Relaxed crystal structures

Li4CoSnO6 (C2), relaxed in r2SCAN+U:
{"group": "C2", "cell": {"a": 5.081, "b": 8.877, "c": 5.049, "beta": 108.68}, "sites": [["Co", "2a", 0, 0.168, 0], ["Sn", "2a", 0, 0.8356, 0], ["Li", "2a", 0, 0.501, 0], ["Li", "2b", 0, 0.029, 0.5], ["Li", "2b", 0, 0.6524, 0.5], ["Li", "2b", 0, 0.33, 0.5], ["O", "4c", 0.2205, 0.0123, 0.2307], ["O", "4c", 0.2307, 0.317, 0.2285], ["O", "4c", 0.2649, 0.6722, 0.2254]]}
